Relaxed crystal structures

Li3Sm3Te2O12 (Ia-3d), relaxed in r2SCANh:
{"group": "Ia-3d", "cell": {"a": 12.43}, "sites": [["Li", "24d", 0.375, 0, 0.25], ["Sm", "24c", 0.125, 0, 0.25], ["Te", "16a", 0, 0, 0], ["O", "96h", 0.0271, 0.0508, 0.6437]]}

LiLuSiO4 (Pnma), relaxed in r2SCANh:
{"group": "Pbnm", "cell": {"a": 4.871, "b": 10.689, "c": 6.191}, "sites": [["Li", "4a", 0, 0, 0], ["Lu", "4c", 0.9762, 0.2767, 0.25], ["Si", "4c", 0.4143, 0.087, 0.25], ["O", "4c", 0.7425, 0.0963, 0.25], ["O", "4c", 0.2159, 0.4481, 0.25], ["O", "8d", 0.2711, 0.1619, 0.0453]]}

KLiHfO3 (Cmcm), relaxed in r2SCANh:
{"group": "Cmcm", "cell": {"a": 5.645, "b": 10.578, "c": 5.658}, "sites": [["K", "4c", 0, 0.7264, 0.25], ["Li", "4c", 0, 0.427, 0.25], ["Hf", "4c", 0, 0.0619, 0.25], ["O", "8e", 0.2375, 0, 0], ["O", "4c", 0, 0.2417, 0.25]]}

LiHfO(AsO4) (Pnma), relaxed in r2SCANh:
{"group": "Pnma", "cell": {"a": 7.657, "b": 6.855, "c": 7.607}, "sites": [["Li", "4a", 0, 0, 0], ["Hf", "4c", 0.3482, 0.75, 0.2266], ["As", "4c", 0.3717, 0.25, 0.1401], ["O", "4c", 0.1006, 0.75, 0.1626], ["O", "4c", 0.444, 0.75, 0.9785], ["O", "4c", 0.3053, 0.75, 0.5096], ["O", "8d", 0.3702, 0.052, 0.2677]]}

KLi3Lu4Si4O16 (P1), relaxed in r2SCANh:
{"group": "P1", "cell": {"a": 5, "b": 10.907, "c": 6.277, "alpha": 87.59, "beta": 87.8, "gamma": 88.05}, "sites": [["K", "1a", -0.004, 0.0007, 0.0066], ["Li", "1a", -0.0053, 0.0061, 0.5079], ["Li", "1a", 0.5268, 0.5109, 0.0225], ["Li", "1a", 0.4802, 0.4949, 0.5079], ["Lu", "1a", 0.9945, 0.2873, 0.2613], ["Lu", "1a", 0.0024, 0.716, 0.7464], ["Lu", "1a", 0.5043, 0.7748, 0.2536], ["Lu", "1a", 0.4892, 0.2279, 0.7552], ["Si", "1a", 0.4406, 0.104, 0.2831], ["Si", "1a", 0.5549, 0.8984, 0.7251], ["Si", "1a", 0.0762, 0.5925, 0.2498], ["Si", "1a", 0.9176, 0.4095, 0.7528], ["O", "1a", 0.7558, 0.1218, 0.2986], ["O", "1a", 0.2389, 0.8825, 0.7108], ["O", "1a", 0.3558, 0.963, 0.2742], ["O", "1a", 0.6449, 0.039, 0.7308], ["O", "1a", 0.3162, 0.1819, 0.0749], ["O", "1a", 0.6794, 0.8207, 0.9337], ["O", "1a", 0.2642, 0.1704, 0.4777], ["O", "1a", 0.7274, 0.8293, 0.5312], ["O", "1a", 0.7533, 0.5992, 0.2562], ["O", "1a", 0.2388, 0.3996, 0.7334], ["O", "1a", 0.2145, 0.4566, 0.239], ["O", "1a", 0.7863, 0.5462, 0.7709], ["O", "1a", 0.2126, 0.6567, 0.452], ["O", "1a", 0.773, 0.3469, 0.5526], ["O", "1a", 0.208, 0.6755, 0.0497], ["O", "1a", 0.7929, 0.3266, 0.9561]]}

Cs2LiTaO4 (Pca21), relaxed in r2SCANh:
{"group": "Pca2_1", "cell": {"a": 12.078, "b": 5.992, "c": 17.163}, "sites": [["Cs", "4a", 0.0054, 0.5014, 0.063], ["Cs", "4a", 0.9864, 0.0001, 0.9358], ["Cs", "4a", 0.2582, 0.5576, 0.1874], ["Cs", "4a", 0.7377, 0.9385, 0.8137], ["Li", "4a", 0.9953, 0.4989, 0.813], ["Li", "4a", 0.2604, 0.0413, 0.0643], ["Ta", "4a", 0.0076, 0.0011, 0.1887], ["Ta", "4a", 0.7405, 0.4586, 0.9392], ["O", "4a", 0.2796, 0.3491, 0.0193], ["O", "4a", 0.7213, 0.1728, 0.978], ["O", "4a", 0.4072, 0.9413, 0.1095], ["O", "4a", 0.6088, 0.5561, 0.8958], ["O", "4a", 0.1505, 0.0383, 0.1516], ["O", "4a", 0.848, 0.4555, 0.8625], ["O", "4a", 0.9822, 0.1945, 0.2707], ["O", "4a", 0.0118, 0.2881, 0.7238]]}

Cs16NaLi7Ta8O32 (P1), relaxed in r2SCANh:
{"group": "P1", "cell": {"a": 12.141, "b": 6.029, "c": 17.222, "alpha": 90.1, "beta": 90.18, "gamma": 90.14}, "sites": [["Cs", "1a", 0.005, 0.501, 0.063], ["Cs", "1a", 1.0004, 0.4883, 0.5613], ["Cs", "1a", 0.5086, 0.4782, 0.0625], ["Cs", "1a", 0.494, 0.4766, 0.5651], ["Cs", "1a", 0.9868, 0.0011, 0.929], ["Cs", "1a", 0.0194, -0.0079, 0.4332], ["Cs", "1a", 0.4949, -0.0234, 0.9315], ["Cs", "1a", 0.5178, -0.0241, 0.4399], ["Cs", "1a", 0.2634, 0.5554, 0.1939], ["Cs", "1a", 0.7473, 0.4274, 0.6843], ["Cs", "1a", 0.7617, 0.4391, 0.1912], ["Cs", "1a", 0.2429, 0.5677, 0.6862], ["Cs", "1a", 0.7403, 0.9226, 0.8101], ["Cs", "1a", 0.2763, 0.0589, 0.3157], ["Cs", "1a", 0.2424, 0.0757, 0.8071], ["Cs", "1a", 0.7634, 0.9303, 0.3192], ["Na", "1a", 0.262, 0.047, 0.0636], ["Li", "1a", 0.9974, 0.4932, 0.8117], ["Li", "1a", 0.001, 0.4913, 0.3149], ["Li", "1a", 0.4982, 0.4838, 0.8121], ["Li", "1a", 0.5108, 0.4847, 0.3135], ["Li", "1a", 0.7434, 0.9445, 0.5652], ["Li", "1a", 0.7681, 0.9523, 0.0638], ["Li", "1a", 0.2426, 0.0374, 0.5627], ["Ta", "1a", 0.0059, -0.0061, 0.1925], ["Ta", "1a", 0.9945, 0.9866, 0.6867], ["Ta", "1a", 0.5201, 0.989, 0.1895], ["Ta", "1a", 0.4967, -0.0162, 0.6877], ["Ta", "1a", 0.7435, 0.45, 0.9387], ["Ta", "1a", 0.261, 0.5364, 0.4395], ["Ta", "1a", 0.2403, 0.5524, 0.9347], ["Ta", "1a", 0.7608, 0.4468, 0.4412], ["O", "1a", 0.2748, 0.4054, 0.026], ["O", "1a", 0.7154, 0.6444, 0.5173], ["O", "1a", 0.7763, 0.6376, 0.0212], ["O", "1a", 0.2306, 0.3498, 0.5224], ["O", "1a", 0.7296, 0.1605, 0.9737], ["O", "1a", 0.2739, 0.8259, 0.4745], ["O", "1a", 0.2196, 0.8494, 0.9568], ["O", "1a", 0.7851, 0.1702, 0.4845], ["O", "1a", 0.4266, 0.9204, 0.1077], ["O", "1a", 0.5994, 0.045, 0.6114], ["O", "1a", 0.9203, 0.0429, 0.1048], ["O", "1a", 0.0951, 0.9448, 0.6072], ["O", "1a", 0.6119, 0.54, 0.8943], ["O", "1a", 0.393, 0.4514, 0.3951], ["O", "1a", 0.1116, 0.4353, 0.8939], ["O", "1a", 0.8913, 0.5498, 0.399], ["O", "1a", 0.1534, 0.028, 0.1682], ["O", "1a", 0.853, 0.9322, 0.6508], ["O", "1a", 0.6644, 0.9745, 0.1554], ["O", "1a", 0.3566, 0.0157, 0.6463], ["O", "1a", 0.852, 0.4655, 0.8638], ["O", "1a", 0.1507, 0.5174, 0.3655], ["O", "1a", 0.3514, 0.5239, 0.8621], ["O", "1a", 0.6552, 0.4236, 0.364], ["O", "1a", 0.968, 0.1923, 0.2699], ["O", "1a", 0.0269, 0.7925, 0.7663], ["O", "1a", 0.4987, 0.7919, 0.2704], ["O", "1a", 0.5169, 0.1785, 0.7696], ["O", "1a", 0.0052, 0.2743, 0.7237], ["O", "1a", 0.9823, 0.7092, 0.2286], ["O", "1a", 0.5156, 0.6973, 0.7236], ["O", "1a", 0.4883, 0.272, 0.2249]]}

Cs2LiTaO4 (Pca21), relaxed in PBE0:
{"group": "Pca2_1", "cell": {"a": 12.174, "b": 6.042, "c": 17.192}, "sites": [["Cs", "4a", 0.0027, 0.4981, 0.063], ["Cs", "4a", 0.9885, 0.0009, 0.9345], ["Cs", "4a", 0.2576, 0.5681, 0.1874], ["Cs", "4a", 0.738, 0.9278, 0.8129], ["Li", "4a", 0.9952, 0.5037, 0.8131], ["Li", "4a", 0.2605, 0.0472, 0.0639], ["Ta", "4a", 0.0078, -0.0034, 0.1882], ["Ta", "4a", 0.7401, 0.4532, 0.9397], ["O", "4a", 0.2753, 0.362, 0.0222], ["O", "4a", 0.7243, 0.1648, 0.9747], ["O", "4a", 0.4088, 0.9481, 0.1085], ["O", "4a", 0.609, 0.5489, 0.8967], ["O", "4a", 0.15, 0.0319, 0.1516], ["O", "4a", 0.8479, 0.465, 0.8639], ["O", "4a", 0.982, 0.1899, 0.2696], ["O", "4a", 0.0112, 0.2898, 0.7238]]}

Cs2LiTaO4 (Cmc21), relaxed in r2SCANh:
{"group": "Cmc2_1", "cell": {"a": 6.201, "b": 12.619, "c": 8.338}, "sites": [["Cs", "4a", 0, 0.107, 0.705], ["Cs", "4a", 0, 0.4411, 0.8531], ["Li", "4a", 0, 0.3043, 0.4352], ["Ta", "4a", 0, 0.1951, 0.1492], ["O", "4a", 0, 0.3388, 0.1946], ["O", "4a", 0, 0.1346, 0.3501], ["O", "8b", 0.2454, 0.1548, 0.0387]]}

Rb2LiTaO4 (Pca21), relaxed in r2SCANh:
{"group": "Pca2_1", "cell": {"a": 11.639, "b": 5.789, "c": 16.67}, "sites": [["Rb", "4a", 0.0082, 0.5096, 0.063], ["Rb", "4a", 0.98, -0.0013, 0.94], ["Rb", "4a", 0.2637, 0.553, 0.1871], ["Rb", "4a", 0.7339, 0.9431, 0.8186], ["Li", "4a", 0.9915, 0.4924, 0.8131], ["Li", "4a", 0.2637, 0.0373, 0.0674], ["Ta", "4a", 0.0103, 0.0064, 0.1917], ["Ta", "4a", 0.735, 0.462, 0.9382], ["O", "4a", 0.2947, 0.3426, 0.0158], ["O", "4a", 0.7054, 0.1749, 0.9823], ["O", "4a", 0.4154, 0.9114, 0.1073], ["O", "4a", 0.5984, 0.5872, 0.9021], ["O", "4a", 0.1624, 0.0541, 0.163], ["O", "4a", 0.8338, 0.4313, 0.852], ["O", "4a", 0.9755, 0.1821, 0.2811], ["O", "4a", 0.0152, 0.3008, 0.7162]]}

Rb2LiTaO4 (Cmc21), relaxed in r2SCANh:
{"group": "Cmc2_1", "cell": {"a": 6.056, "b": 12.208, "c": 7.981}, "sites": [["Rb", "4a", 0, 0.1007, 0.705], ["Rb", "4a", 0, 0.4488, 0.8543], ["Li", "4a", 0, 0.3061, 0.4344], ["Ta", "4a", 0, 0.1896, 0.1461], ["O", "4a", 0, 0.3399, 0.1781], ["O", "4a", 0, 0.1363, 0.3618], ["O", "8b", 0.2477, 0.1393, 0.0351]]}

Cs2LiTaO4 (Fddd), relaxed in r2SCANh:
{"group": "Fddd", "origin": 1, "cell": {"a": 5.097, "b": 12.756, "c": 21.243}, "sites": [["Cs", "16g", 0, 0, 0.3287], ["Li", "8b", 0, 0, 0.5], ["Ta", "8a", 0, 0, 0], ["O", "32h", 0.2325, 0.0807, 0.0461]]}

Cs7Li4TlTa4O16 (P1), relaxed in r2SCANh:
{"group": "P1", "cell": {"a": 6.185, "b": 12.578, "c": 8.336, "alpha": 87.42, "beta": 87.18, "gamma": 88.22}, "sites": [["Cs", "1a", 0, 0.107, 0.705], ["Cs", "1a", 0.0114, 0.892, 0.2105], ["Cs", "1a", 0.5384, 0.6073, 0.7334], ["Cs", "1a", 0.5143, 0.4015, 0.1822], ["Cs", "1a", 0.0088, 0.5547, 0.3799], ["Cs", "1a", 0.4953, 0.9359, 0.8569], ["Cs", "1a", 0.4862, 0.0618, 0.3573], ["Tl", "1a", 0.0335, 0.4336, 0.8641], ["Li", "1a", -0.0041, 0.2984, 0.4247], ["Li", "1a", 0.0219, 0.6828, 0.9574], ["Li", "1a", 0.5132, 0.8032, 0.452], ["Li", "1a", 0.4839, 0.1883, 0.9324], ["Ta", "1a", -0.0072, 0.1976, 0.1393], ["Ta", "1a", 0.0165, 0.8036, 0.6648], ["Ta", "1a", 0.5173, 0.6969, 0.174], ["Ta", "1a", 0.4912, 0.3066, 0.636], ["O", "1a", 0.0206, 0.3426, 0.1632], ["O", "1a", 0.0471, 0.6597, 0.7225], ["O", "1a", 0.5245, 0.8415, 0.2069], ["O", "1a", 0.5162, 0.1644, 0.6999], ["O", "1a", -0.0289, 0.1437, 0.3479], ["O", "1a", -0.0136, 0.8691, 0.8575], ["O", "1a", 0.5004, 0.6383, 0.3797], ["O", "1a", 0.4169, 0.3741, 0.8271], ["O", "1a", 0.2311, 0.1357, 0.033], ["O", "1a", 0.7411, 0.1725, 0.0384], ["O", "1a", 0.2573, 0.8571, 0.5514], ["O", "1a", 0.7699, 0.8306, 0.551], ["O", "1a", 0.2753, 0.6631, 0.0668], ["O", "1a", 0.7653, 0.6453, 0.0674], ["O", "1a", 0.2683, 0.3248, 0.4984], ["O", "1a", 0.7462, 0.3534, 0.536]]}

Cs12Li5AuTa6O24 (Cm), relaxed in r2SCANh:
{"group": "Cm", "cell": {"a": 12.713, "b": 18.809, "c": 8.447, "beta": 91.5}, "sites": [["Cs", "2a", 0.095, 0, 0.715], ["Cs", "4b", 0.104, 0.3353, 0.7106], ["Cs", "2a", 0.4566, 0, 0.9016], ["Cs", "4b", 0.4359, 0.3361, 0.8715], ["Cs", "2a", 0.3907, 0.5, 0.2212], ["Cs", "4b", 0.3896, 0.1667, 0.2102], ["Cs", "2a", 0.0712, 0.5, 0.3463], ["Cs", "4b", 0.0615, 0.163, 0.3608], ["Au", "2a", 0.336, 0, 0.5285], ["Li", "4b", 0.3003, 0.337, 0.4515], ["Li", "2a", 0.2058, 0.5, 0.9443], ["Li", "4b", 0.1837, 0.1642, 0.9517], ["Ta", "2a", 0.189, 0, 0.1614], ["Ta", "4b", 0.1958, 0.3327, 0.1598], ["Ta", "2a", 0.3025, 0.5, 0.6597], ["Ta", "4b", 0.2974, 0.1731, 0.6708], ["O", "2a", 0.3342, 0, 0.1866], ["O", "4b", 0.3374, 0.3306, 0.2179], ["O", "2a", 0.1599, 0.5, 0.6985], ["O", "4b", 0.1567, 0.1659, 0.7177], ["O", "2a", 0.1186, 0, 0.3497], ["O", "4b", 0.1312, 0.336, 0.3521], ["O", "2a", 0.3613, 0.5, 0.862], ["O", "4b", 0.3689, 0.1643, 0.8603], ["O", "4b", 0.1457, 0.0809, 0.0514], ["O", "4b", 0.1567, 0.2511, 0.0509], ["O", "4b", 0.1632, 0.4144, 0.045], ["O", "4b", 0.3407, 0.1055, 0.5215], ["O", "4b", 0.3249, 0.2605, 0.5865], ["O", "4b", 0.344, 0.4202, 0.5503]]}

Cs7Li4TlTa4O16 (Pm), relaxed in r2SCANh:
{"group": "Pm", "cell": {"a": 12.504, "b": 6.193, "c": 8.355, "beta": 89.43}, "sites": [["Tl", "1a", 0.112, 0, 0.753], ["Cs", "1a", 0.893, 0, 0.1935], ["Cs", "1b", 0.6117, 0.5, 0.7088], ["Cs", "1b", 0.3934, 0.5, 0.2047], ["Cs", "1a", 0.555, 0, 0.3686], ["Cs", "1b", 0.9468, 0.5, 0.8538], ["Cs", "1b", 0.0555, 0.5, 0.3687], ["Cs", "1a", 0.434, 0, 0.8485], ["Li", "1a", 0.2919, 0, 0.4473], ["Li", "1a", 0.6759, 0, 0.941], ["Li", "1b", 0.8013, 0.5, 0.4289], ["Li", "1b", 0.1971, 0.5, 0.935], ["Ta", "1a", 0.1946, 0, 0.1505], ["Ta", "1a", 0.8201, 0, 0.645], ["Ta", "1b", 0.6916, 0.5, 0.1517], ["Ta", "1b", 0.3056, 0.5, 0.6482], ["O", "1a", 0.3393, 0, 0.1903], ["O", "1a", 0.6787, 0, 0.716], ["O", "1b", 0.8371, 0.5, 0.1873], ["O", "1b", 0.1608, 0.5, 0.6976], ["O", "1a", 0.1349, 0, 0.3521], ["O", "1a", 0.9103, 0, 0.821], ["O", "1b", 0.635, 0.5, 0.3557], ["O", "1b", 0.3665, 0.5, 0.8482], ["O", "2c", 0.153, 0.2434, 0.0367], ["O", "2c", 0.845, 0.244, 0.5248], ["O", "2c", 0.6485, 0.2545, 0.0439], ["O", "2c", 0.3482, 0.2554, 0.5373]]}
